Relaxed structures from a DFT study of the reaction C5H13O2Si* → C3H7* + C2H6O2Si* at a full inhibitor layer of trimethoxy(propyl)silane (bound by Si(nPr)(OMe)3 → SiC5H13O2* + CH3O*; 1.3 per nm²) on bare C54-TiSi2(001)

They can include metastable forms and reference structures, such as a clean host or a free molecule. Learned potentials proposed many of the starting structures, and made any amorphous part.

A slab (C12H32O6Si66Ti32), relaxed in r2SCAN+rVV10 with the first 48 atoms held:
148
Lattice="12.5473 0 0 -1.763 12.492 0 0 0 27.5" pbc="T T F"
Si 4.962 0.254 6
Ti 2.242 0.781 6
Si 12.07 1.307 6
Si 9.447 1.816 6
Ti 6.727 2.342 6
Si 4.008 2.869 6
Si 1.384 3.377 6
Ti 11.212 3.904 6
Si 8.493 4.43 6
Si 5.869 4.939 6
Ti 3.15 5.465 6
Si 0.43 5.992 6
Si 10.354 6.5 6
Ti 7.634 7.027 6
Si 4.915 7.553 6
Si 2.292 8.062 6
Ti -0.428 8.588 6
Si 9.4 9.115 6
Si 6.776 9.623 6
Ti 4.057 10.15 6
Si 1.338 10.676 6
Si -1.286 11.184 6
Ti 8.542 11.711 6
Si 5.822 12.238 6
Ti 0 0 8.127
Si 9.828 0.527 8.127
Si 7.204 1.035 8.127
Ti 4.485 1.562 8.127
Si 1.765 2.088 8.127
Si 11.689 2.596 8.127
Ti 8.97 3.123 8.127
Si 6.25 3.65 8.127
Si 3.627 4.158 8.127
Ti 0.907 4.684 8.127
Si 10.735 5.211 8.127
Si 8.112 5.719 8.127
Ti 5.392 6.246 8.127
Si 2.673 6.773 8.127
Si 0.049 7.281 8.127
Ti 9.877 7.808 8.127
Si 7.158 8.334 8.127
Si 4.534 8.842 8.127
Ti 1.815 9.369 8.127
Si -0.905 9.896 8.127
Si 9.019 10.404 8.127
Ti 6.299 10.931 8.127
Si 3.58 11.457 8.127
Si 0.956 11.965 8.127
Ti 2.722 3.128 10.248
Si 9.845 4.243 10.223
Ti -0.866 6.244 10.237
Si 0.925 8.302 10.242
Ti 8.109 9.379 10.234
Si 9.881 11.412 10.249
Si 3.545 0.546 10.336
Si 0.942 1.081 10.288
Si 8.076 2.057 10.26
Si 5.429 2.547 10.288
Si -0.028 3.668 10.313
Ti 7.155 4.698 10.293
Si 4.48 5.195 10.273
Si 1.857 5.676 10.296
Si 8.932 6.792 10.326
Si 6.318 7.342 10.273
Si 10.817 8.79 10.272
Si 5.361 9.925 10.32
Si 2.726 10.441 10.268
Ti 0.012 10.941 10.314
Si 7.242 11.941 10.32
Ti 4.512 12.49 10.253
Ti 10.766 1.537 10.353
Ti 3.604 7.784 10.358
Si 10.261 3.106 12.229
Si 7.678 3.241 12.304
Si 6.589 6.133 12.311
Si 3.103 9.268 12.327
Si 0.53 9.449 12.305
Si 5.798 1.274 12.407
Ti 4.997 3.876 12.388
Si -0.397 4.99 12.399
Ti 1.327 7.003 12.408
Si 11.128 7.5 12.376
Si 8.522 8.143 12.418
Ti 10.397 10.095 12.38
Si 7.688 10.616 12.421
Si 5.053 11.266 12.436
Si -0.538 12.388 12.361
Si 11.22 0.021 12.476
Ti 8.564 0.824 12.524
Si 3.112 1.921 12.459
Ti 0.402 2.399 12.53
Si 2.283 4.35 12.461
Ti 5.869 8.649 12.533
Ti 9.35 5.478 12.612
Si 3.962 6.328 12.568
Ti 2.236 11.722 12.625
O 9.131 5.525 14.444
O 2.083 11.803 14.444
H 1.193 7.745 14.453
H 9.829 10.415 14.534
Si 10.979 0.837 14.594
O 9.325 1.242 14.61
O 12.015 2.199 14.576
O 5.483 8.279 14.6
H 4.732 4.066 14.752
Si 4.277 7.061 14.751
H 6.405 4.736 14.928
H -1.071 9.775 14.932
H 1.615 6.141 15.131
H 11.28 4.03 15.232
H 8.76 3.115 15.309
C 10.579 10.253 15.334
C 5.425 4.637 15.407
C 1.528 7.209 15.368
H -0.907 12.123 15.448
C 12.001 3.269 15.542
C 8.86 6.341 15.537
H 7.831 6.724 15.495
H 6.862 9.478 15.53
C 3.9 0.067 15.604
H 3.201 0.914 15.551
H 7.6 1.787 15.584
C 8.655 2.062 15.585
H 0.453 3.703 15.575
H 9.538 7.205 15.558
H 2.842 8.897 15.654
C 5.829 9.163 15.679
H 5.174 10.037 15.661
H 4.911 0.476 15.753
O 4.87 5.885 15.759
C 2.882 7.808 15.768
H -0.533 7.03 16.02
H 10.097 9.542 16.01
C 10.887 11.576 16.026
C 9.62 12.44 16.199
H 5.531 4.04 16.316
C 0.421 7.411 16.394
H 11.739 2.877 16.528
H 8.981 5.782 16.476
H 8.775 11.813 16.507
H 1.877 11.946 16.477
H 9.081 1.879 16.575
H 0.299 8.472 16.625
H 5.734 8.635 16.631
H 3.083 7.594 16.825
H 11.529 0.684 16.998
H -1.207 11.371 17
H 0.663 6.891 17.324

A slab (C12H32O6Si66Ti32), relaxed in r2SCAN+rVV10 with the first 48 atoms held:
148
Lattice="12.5473 0 0 -1.763 12.492 0 0 0 27.5" pbc="T T F"
Si 4.962 0.254 6
Ti 2.242 0.781 6
Si 12.07 1.307 6
Si 9.447 1.816 6
Ti 6.727 2.342 6
Si 4.008 2.869 6
Si 1.384 3.377 6
Ti 11.212 3.904 6
Si 8.493 4.43 6
Si 5.869 4.939 6
Ti 3.15 5.465 6
Si 0.43 5.992 6
Si 10.354 6.5 6
Ti 7.634 7.027 6
Si 4.915 7.553 6
Si 2.292 8.062 6
Ti -0.428 8.588 6
Si 9.4 9.115 6
Si 6.776 9.623 6
Ti 4.057 10.15 6
Si 1.338 10.676 6
Si -1.286 11.184 6
Ti 8.542 11.711 6
Si 5.822 12.238 6
Ti 0 0 8.127
Si 9.828 0.527 8.127
Si 7.204 1.035 8.127
Ti 4.485 1.562 8.127
Si 1.765 2.088 8.127
Si 11.689 2.596 8.127
Ti 8.97 3.123 8.127
Si 6.25 3.65 8.127
Si 3.627 4.158 8.127
Ti 0.907 4.684 8.127
Si 10.735 5.211 8.127
Si 8.112 5.719 8.127
Ti 5.392 6.246 8.127
Si 2.673 6.773 8.127
Si 0.049 7.281 8.127
Ti 9.877 7.808 8.127
Si 7.158 8.334 8.127
Si 4.534 8.842 8.127
Ti 1.815 9.369 8.127
Si -0.905 9.896 8.127
Si 9.019 10.404 8.127
Ti 6.299 10.931 8.127
Si 3.58 11.457 8.127
Si 0.956 11.965 8.127
Ti 2.722 3.128 10.248
Si 9.845 4.241 10.223
Ti -0.867 6.244 10.242
Si 0.924 8.306 10.242
Ti 8.108 9.38 10.233
Ti 6.275 -0.001 10.257
Si 3.542 0.549 10.335
Si 0.943 1.079 10.289
Si 8.074 2.059 10.261
Si 5.429 2.55 10.285
Si -0.026 3.664 10.31
Ti 7.157 4.698 10.291
Si 4.479 5.195 10.273
Si 1.856 5.675 10.296
Si 8.93 6.794 10.324
Si 6.317 7.339 10.275
Si 10.816 8.797 10.269
Si 5.361 9.923 10.317
Si 2.723 10.442 10.267
Ti 0.012 10.942 10.311
Si 9.878 11.414 10.251
Si 7.242 11.941 10.321
Ti 10.762 1.537 10.353
Ti 3.601 7.785 10.358
Si 10.27 3.11 12.23
Si 7.681 3.247 12.305
Si 6.591 6.126 12.315
Si 3.103 9.274 12.327
Si 0.526 9.452 12.305
Si 5.79 1.287 12.398
Ti 4.991 3.875 12.39
Si -0.374 4.974 12.394
Ti 1.333 7.007 12.405
Si 11.123 7.519 12.365
Si 8.517 8.146 12.418
Ti 10.391 10.096 12.384
Si 7.692 10.614 12.422
Si 5.065 11.249 12.432
Si -0.543 12.38 12.362
Si 11.216 0.026 12.475
Ti 8.563 0.826 12.522
Si 3.106 1.925 12.46
Ti 0.403 2.396 12.532
Si 2.285 4.347 12.464
Ti 5.867 8.645 12.533
Ti 9.352 5.481 12.608
Si 3.964 6.333 12.565
Ti 2.23 11.726 12.623
O 9.151 5.538 14.441
H 1.183 7.748 14.443
O 2.089 11.814 14.443
H 9.822 10.415 14.54
Si 10.976 0.839 14.595
O 9.322 1.245 14.611
O 12.015 2.199 14.578
O 5.481 8.279 14.602
Si 4.269 7.067 14.748
H 4.704 4.067 14.755
H 6.382 4.727 14.933
H -1.079 9.774 14.937
H 1.61 6.143 15.12
H 11.296 4.038 15.227
H 8.773 3.124 15.31
C 10.572 10.254 15.339
C 5.4 4.635 15.41
C 1.519 7.211 15.357
H 3.185 0.937 15.522
C 12.006 3.269 15.543
C 8.848 6.347 15.531
H 7.814 6.717 15.47
H 6.864 9.473 15.532
H -0.911 12.122 15.45
C 3.897 0.102 15.589
H 7.598 1.808 15.577
C 8.656 2.071 15.583
H 0.463 3.692 15.584
H 9.513 7.221 15.566
H 2.827 8.904 15.641
H 4.901 0.528 15.728
C 5.829 9.163 15.68
H 5.178 10.041 15.658
O 4.851 5.886 15.757
C 2.871 7.815 15.759
H -0.544 7.028 16.002
H 10.089 9.545 16.016
C 10.882 11.577 16.029
C 9.616 12.442 16.2
H 5.5 4.039 16.32
C 0.409 7.407 16.38
H 11.732 2.881 16.528
H 8.96 5.788 16.47
H 8.771 11.817 16.509
H 1.885 11.994 16.474
H 9.075 1.882 16.576
H 0.287 8.467 16.618
H 5.728 8.639 16.633
H 3.069 7.605 16.817
H 11.526 0.688 16.999
H -1.212 11.373 17.004
H 0.648 6.882 17.309
